Relaxed structures from a DFT study of SiH2I2 adsorbed on Si-terminated ZrSi2(021) (axes c < a < b)

They can include metastable forms and reference structures, such as a clean host or a free molecule. Learned potentials proposed many of the starting structures, and made any amorphous part.

A slab (H2I2Si37Zr18), relaxed in rev-vdW-DF2 with the first 30 atoms held:
59
Lattice="9.9472 0 0 -3.7619 9.2084 0 0 0 27.5" pbc="T T F"
Si 2.498 0.55 6
Si 4.559 3.619 6
Si 6.621 6.689 6
Si 7.399 1.712 6.352
Si -0.487 4.781 6.352
Si 1.575 7.851 6.352
Zr 9.669 0.187 7.045
Zr 1.783 3.256 7.045
Zr 3.845 6.326 7.045
Zr 4.782 1.242 7.301
Zr 6.844 4.311 7.301
Zr -1.041 7.381 7.301
Si -0.833 2.787 7.993
Si 1.229 5.856 7.993
Si 3.291 8.926 7.993
Si 2.007 0.879 8.345
Si 4.068 3.949 8.345
Si 6.13 7.018 8.345
Si 5.917 2.707 9.291
Si -1.969 5.777 9.291
Si 0.093 8.846 9.291
Si 8.756 0.8 9.642
Si 0.871 3.869 9.642
Si 2.932 6.939 9.642
Zr 3.141 2.345 10.335
Zr 5.202 5.414 10.335
Zr -2.683 8.484 10.335
Zr 6.14 0.33 10.591
Zr 8.202 3.4 10.591
Zr 0.316 6.469 10.591
Si 0.512 1.88 11.274
Si 2.579 4.955 11.277
Si 4.634 8.017 11.28
Si 5.402 3.058 11.664
Si -2.49 6.122 11.666
Si -0.426 9.192 11.66
Si 7.231 1.825 12.598
Si -0.656 4.893 12.591
Si 1.398 7.97 12.594
Si 2.256 2.958 12.984
Si 4.326 6.003 13.013
Si -3.574 9.069 13.01
Zr 4.549 1.393 13.64
Zr -1.265 7.529 13.642
Zr 6.632 4.455 13.659
Zr -0.397 2.494 13.898
Zr 1.666 5.568 13.862
Zr 3.723 8.626 13.871
Si 1.859 1 14.457
Si 3.872 4.074 14.53
Si 5.933 7.145 14.544
Si 6.989 1.958 14.934
Si -0.859 5.055 14.937
Si 1.195 8.102 14.934
H -0.628 2.259 15.963
H 1.787 3.225 16.575
Si 0.535 2.512 16.937
I 0.978 0.356 18.042
I -0.712 3.999 18.507

A slab (H2I2Si37Zr18), relaxed in rev-vdW-DF2 with the first 30 atoms held:
59
Lattice="9.9472 0 0 -3.7619 9.2084 0 0 0 27.5" pbc="T T F"
Si 2.498 0.55 6
Si 4.559 3.619 6
Si 6.621 6.689 6
Si 7.399 1.712 6.352
Si -0.487 4.781 6.352
Si 1.575 7.851 6.352
Zr 9.669 0.187 7.045
Zr 1.783 3.256 7.045
Zr 3.845 6.326 7.045
Zr 4.782 1.242 7.301
Zr 6.844 4.311 7.301
Zr -1.041 7.381 7.301
Si -0.833 2.787 7.993
Si 1.229 5.856 7.993
Si 3.291 8.926 7.993
Si 2.007 0.879 8.345
Si 4.068 3.949 8.345
Si 6.13 7.018 8.345
Si 5.917 2.707 9.291
Si -1.969 5.777 9.291
Si 0.093 8.846 9.291
Si 8.756 0.8 9.642
Si 0.871 3.869 9.642
Si 2.932 6.939 9.642
Zr 3.141 2.345 10.335
Zr 5.202 5.414 10.335
Zr -2.683 8.484 10.335
Zr 6.14 0.33 10.591
Zr 8.202 3.4 10.591
Zr 0.316 6.469 10.591
Si 0.508 1.88 11.294
Si 2.576 4.958 11.294
Si 4.637 8.021 11.274
Si 5.409 3.058 11.654
Si -2.474 6.116 11.656
Si -0.423 9.184 11.654
Si 7.245 1.828 12.594
Si -0.636 4.882 12.593
Si 1.41 7.95 12.594
Si 2.239 2.951 12.991
Si 4.324 6.02 13.016
Si -3.576 9.067 13.016
Zr 4.555 1.395 13.604
Zr 6.63 4.455 13.641
Zr -1.255 7.525 13.641
Zr -0.39 2.488 13.943
Zr 1.673 5.56 13.942
Zr 3.725 8.634 13.855
Si 1.878 0.978 14.433
Si 3.928 4.031 14.433
Si 5.931 7.152 14.557
Si 6.972 1.96 14.923
Si -0.904 5.062 14.915
Si 1.185 8.152 14.923
H 2.963 2.461 17.094
I -0.294 2.184 17.208
I 1.99 5.583 17.207
Si 1.897 3.179 17.845
H 2.02 3.096 19.326

A slab (H2I2Si37Zr18), relaxed in rev-vdW-DF2 with the first 30 atoms held:
59
Lattice="9.9472 0 0 -3.7619 9.2084 0 0 0 27.5" pbc="T T F"
Si 2.498 0.55 6
Si 4.559 3.619 6
Si 6.621 6.689 6
Si 7.399 1.712 6.352
Si -0.487 4.781 6.352
Si 1.575 7.851 6.352
Zr 9.669 0.187 7.045
Zr 1.783 3.256 7.045
Zr 3.845 6.326 7.045
Zr 4.782 1.242 7.301
Zr 6.844 4.311 7.301
Zr -1.041 7.381 7.301
Si -0.833 2.787 7.993
Si 1.229 5.856 7.993
Si 3.291 8.926 7.993
Si 2.007 0.879 8.345
Si 4.068 3.949 8.345
Si 6.13 7.018 8.345
Si 5.917 2.707 9.291
Si -1.969 5.777 9.291
Si 0.093 8.846 9.291
Si 8.756 0.8 9.642
Si 0.871 3.869 9.642
Si 2.932 6.939 9.642
Zr 3.141 2.345 10.335
Zr 5.202 5.414 10.335
Zr -2.683 8.484 10.335
Zr 6.14 0.33 10.591
Zr 8.202 3.4 10.591
Zr 0.316 6.469 10.591
Si 0.513 1.882 11.274
Si 2.579 4.954 11.276
Si 4.637 8.016 11.276
Si 5.394 3.07 11.679
Si -2.502 6.123 11.679
Si -0.429 9.197 11.665
Si 7.22 1.84 12.596
Si -0.673 4.899 12.596
Si 1.4 7.968 12.592
Si 2.247 2.931 12.978
Si 4.326 6.003 13.026
Si -3.564 9.089 12.978
Zr 4.559 1.391 13.645
Zr -1.264 7.531 13.645
Zr 6.621 4.462 13.721
Zr -0.394 2.492 13.87
Zr 1.669 5.56 13.858
Zr 3.731 8.63 13.857
Si 1.82 1.005 14.517
Si 3.829 4.031 14.516
Si 5.963 7.209 14.517
Si 7.028 1.932 14.936
Si -0.831 5.041 14.937
Si 1.211 8.095 14.932
H 6.576 4.487 15.87
H 4.599 5.82 16.875
Si 5.818 5.003 17.086
I 5.27 2.921 18.276
I -2.402 6.302 18.26

A slab (H2I2Si37Zr18), relaxed in rev-vdW-DF2 with the first 30 atoms held:
59
Lattice="9.9472 0 0 -3.7619 9.2084 0 0 0 27.5" pbc="T T F"
Si 2.498 0.55 6
Si 4.559 3.619 6
Si 6.621 6.689 6
Si 7.399 1.712 6.352
Si -0.487 4.781 6.352
Si 1.575 7.851 6.352
Zr 9.669 0.187 7.045
Zr 1.783 3.256 7.045
Zr 3.845 6.326 7.045
Zr 4.782 1.242 7.301
Zr 6.844 4.311 7.301
Zr -1.041 7.381 7.301
Si -0.833 2.787 7.993
Si 1.229 5.856 7.993
Si 3.291 8.926 7.993
Si 2.007 0.879 8.345
Si 4.068 3.949 8.345
Si 6.13 7.018 8.345
Si 5.917 2.707 9.291
Si -1.969 5.777 9.291
Si 0.093 8.846 9.291
Si 8.756 0.8 9.642
Si 0.871 3.869 9.642
Si 2.932 6.939 9.642
Zr 3.141 2.345 10.335
Zr 5.202 5.414 10.335
Zr -2.683 8.484 10.335
Zr 6.14 0.33 10.591
Zr 8.202 3.4 10.591
Zr 0.316 6.469 10.591
Si 0.518 1.884 11.276
Si 2.575 4.947 11.275
Si 4.637 8.021 11.274
Si 3.332 0 11.68
Si 5.384 3.054 11.679
Si -2.49 6.128 11.665
Si 7.213 1.829 12.595
Si -0.662 4.899 12.592
Si 1.396 7.979 12.596
Si 2.265 2.933 13.027
Si 4.322 6.02 12.978
Si -3.577 9.07 12.978
Zr 6.622 4.462 13.645
Zr -1.264 7.53 13.645
Zr 4.559 1.392 13.721
Zr -0.393 2.491 13.857
Zr 1.669 5.561 13.857
Zr 3.729 8.631 13.87
Si 1.766 0.961 14.518
Si 3.902 4.14 14.516
Si 5.943 7.144 14.517
Si 7.054 1.972 14.936
Si -0.851 5.026 14.932
Si 1.204 8.071 14.937
H 4.517 1.418 15.869
H 2.538 2.75 16.871
Si 3.757 1.934 17.084
I 5.479 3.238 18.261
I -0.55 9.059 18.273

A slab (H2I2Si37Zr18), relaxed in rev-vdW-DF2 with the first 30 atoms held:
59
Lattice="9.9472 0 0 -3.7619 9.2084 0 0 0 27.5" pbc="T T F"
Si 2.498 0.55 6
Si 4.559 3.619 6
Si 6.621 6.689 6
Si 7.399 1.712 6.352
Si -0.487 4.781 6.352
Si 1.575 7.851 6.352
Zr 9.669 0.187 7.045
Zr 1.783 3.256 7.045
Zr 3.845 6.326 7.045
Zr 4.782 1.242 7.301
Zr 6.844 4.311 7.301
Zr -1.041 7.381 7.301
Si -0.833 2.787 7.993
Si 1.229 5.856 7.993
Si 3.291 8.926 7.993
Si 2.007 0.879 8.345
Si 4.068 3.949 8.345
Si 6.13 7.018 8.345
Si 5.917 2.707 9.291
Si -1.969 5.777 9.291
Si 0.093 8.846 9.291
Si 8.756 0.8 9.642
Si 0.871 3.869 9.642
Si 2.932 6.939 9.642
Zr 3.141 2.345 10.335
Zr 5.202 5.414 10.335
Zr -2.683 8.484 10.335
Zr 6.14 0.33 10.591
Zr 8.202 3.4 10.591
Zr 0.316 6.469 10.591
Si 0.509 1.901 11.258
Si 2.574 4.96 11.258
Si 4.62 8.015 11.263
Si 5.418 3.023 11.642
Si -2.44 6.095 11.645
Si -0.374 9.173 11.636
Si 7.285 1.81 12.609
Si -0.631 4.852 12.621
Si 1.451 7.944 12.581
Si 2.295 2.953 12.991
Si 4.309 5.961 13.004
Si -3.566 9.096 12.972
Zr 4.575 1.385 13.632
Zr 6.593 4.431 13.555
Zr -1.216 7.537 13.612
Zr -0.358 2.482 13.834
Zr 1.699 5.547 13.838
Zr 3.76 8.611 13.861
Si 6.1 7.035 14.31
Si 1.921 0.952 14.36
Si 3.908 4.046 14.543
Si 1.207 8.085 14.918
Si 6.957 1.86 14.979
Si -0.761 5.151 15.006
H 1 1.564 15.455
Si 7.923 3.599 16.233
I 5.014 7.8 16.51
H 6.837 4.309 16.986
I -0.604 2.658 18.075
